Relaxed point defects in HfZrGe (P4/mbm)

Each is one defect in a periodic cell, named by the atoms that it adds and removes. Nearby atoms may have rearranged, and its site needn't be the most stable one. Unless it was free, the lattice is the bulk crystal's, which may come from another functional.

One Hf vacancy (Ge16Hf15Zr16, net moment 1.2 μB), relaxed in r2SCAN:
47
Lattice="0 0 10.6964 -6.6335 -6.6335 -5.3482 6.6335 -6.6335 5.3482" pbc="T T T"
Zr -4.349 -7.666 -2.674
Ge -3.299 -9.952 -1.326
Ge -6.631 -6.633 -1.332
Ge -3.294 -3.324 -1.324
Hf -0.999 -10.949 0
Hf -2.276 -7.665 0
Hf -4.352 -5.586 0
Hf -1.023 -4.392 0
Ge -0.001 -13.249 1.326
Ge -3.299 -9.952 1.326
Ge 0.02 -6.691 1.318
Ge -6.631 -6.633 1.332
Ge -3.294 -3.324 1.324
Zr 1.034 -10.989 2.724
Zr -1.039 -8.917 2.724
Zr -4.349 -7.666 2.674
Zr 2.276 -7.674 2.694
Zr -2.292 -5.609 2.674
Zr 1.025 -4.349 2.672
Zr -1.032 -2.291 2.676
Ge -3.316 -9.947 4.017
Ge -0.007 -6.611 4.024
Hf -1.039 -10.989 5.348
Hf 1.039 -8.911 5.348
Hf -2.269 -7.668 5.348
Hf 4.356 -7.666 5.348
Hf -4.349 -5.593 5.348
Hf 2.284 -5.595 5.348
Hf -1.075 -4.34 5.348
Hf 1.039 -2.28 5.348
Ge -3.316 -9.947 6.68
Ge -0.007 -6.611 6.672
Zr 1.034 -10.989 7.973
Zr -1.039 -8.917 7.973
Zr 2.276 -7.674 8.002
Zr -2.292 -5.609 8.022
Zr 4.34 -5.611 8.024
Zr 1.025 -4.349 8.024
Zr -1.032 -2.291 8.021
Ge -0.001 -13.249 9.37
Ge 3.26 -9.93 9.378
Ge 0.02 -6.691 9.378
Hf 4.38 -7.679 10.696
Hf 2.272 -5.57 10.696
Hf 1.036 -2.278 10.696
Ge 3.26 -9.93 12.015
Zr 4.34 -5.611 13.368

One Zr vacancy (Ge16Hf16Zr15, net moment 1.3 μB), relaxed in r2SCAN:
47
Lattice="0 0 10.6964 -6.6335 -6.6335 -5.3482 6.6335 -6.6335 5.3482" pbc="T T T"
Ge -6.628 -6.629 -4.018
Zr -4.341 -7.661 -2.674
Ge -6.628 -6.629 -1.331
Hf -1.036 -10.986 -0.008
Hf -2.27 -7.665 0.003
Hf -4.349 -5.586 -0.003
Hf -1.035 -4.352 0
Ge -3.313 -9.945 1.331
Ge 0.075 -6.655 1.345
Ge -3.308 -3.337 1.339
Zr 1.033 -10.988 2.674
Zr -1.038 -8.918 2.674
Zr -4.344 -7.658 2.674
Zr -2.244 -5.621 2.674
Zr 1.03 -4.343 2.674
Zr -1.032 -2.29 2.674
Ge -3.313 -9.945 4.018
Ge 3.295 -9.875 4.003
Ge 0.075 -6.655 4.003
Ge -3.308 -3.337 4.009
Ge 3.323 -3.335 4.01
Hf -2.27 -7.665 5.345
Hf -1.035 -4.352 5.348
Hf 1.045 -2.272 5.348
Hf -1.036 -10.986 5.356
Hf 1.05 -8.9 5.364
Hf 4.377 -7.682 5.402
Hf -4.349 -5.586 5.351
Hf 2.268 -5.574 5.402
Ge -0.02 -6.624 6.687
Zr 1.029 -10.983 8.022
Zr -1.032 -8.921 8.022
Zr 2.286 -7.664 8.022
Zr -2.304 -5.561 8.022
Zr 4.357 -5.593 8.022
Zr 1.027 -4.349 8.022
Zr -1.026 -2.287 8.022
Ge -0.02 -6.624 9.357
Hf 4.377 -7.682 10.643
Hf 2.268 -5.574 10.643
Hf 1.05 -8.9 10.68
Hf 1.045 -2.272 10.696
Ge 3.295 -9.875 12.041
Ge 6.615 -6.628 12.034
Ge 3.323 -3.335 12.034
Zr 4.268 -5.683 13.37
Ge 6.615 -6.628 14.706

One Ge vacancy (Ge15Hf16Zr16), relaxed in r2SCAN:
47
Lattice="0 0 10.6964 -6.6335 -6.6335 -5.3482 6.6335 -6.6335 5.3482" pbc="T T T"
Zr -4.373 -7.658 -2.66
Ge -3.318 -9.947 -1.331
Hf -1.04 -11.013 -0.014
Hf -2.283 -7.673 -0.006
Hf -4.359 -5.599 0
Hf -1.028 -4.337 -0.002
Ge 0 -6.634 1.33
Ge -3.313 -3.314 1.332
Zr 1.025 -11.007 2.688
Zr -1.02 -8.937 2.677
Zr -4.35 -7.662 2.679
Zr 2.289 -7.664 2.678
Zr -2.289 -5.603 2.678
Zr 1.02 -4.33 2.677
Zr -1.025 -2.26 2.688
Ge 3.313 -9.952 4.017
Ge 0 -6.634 4.018
Ge -3.313 -3.315 4.017
Ge 0 0 3.992
Hf -1.034 -10.992 5.348
Hf 1.04 -8.917 5.342
Hf -2.296 -7.661 5.346
Hf 4.38 -7.674 5.334
Hf -4.38 -5.593 5.334
Hf 2.296 -5.606 5.346
Hf -1.04 -4.35 5.342
Hf 1.034 -2.275 5.348
Ge 0 -6.634 6.679
Ge -3.32 -3.319 6.68
Ge 3.319 -3.32 6.68
Ge 0 0 6.687
Zr 1.028 -10.983 8.027
Zr -1.03 -8.922 8.026
Zr 2.303 -7.654 8.025
Zr -2.303 -5.613 8.025
Zr 4.373 -5.609 8.036
Zr 1.03 -4.345 8.026
Zr -1.028 -2.284 8.027
Ge 0 -6.634 9.367
Ge 3.318 -3.32 9.365
Ge 0 0 9.414
Hf 1.028 -8.93 10.694
Hf 4.359 -7.668 10.696
Hf 2.283 -5.594 10.69
Hf 1.04 -2.254 10.682
Ge 3.314 -3.313 12.028
Zr 4.35 -5.606 13.375
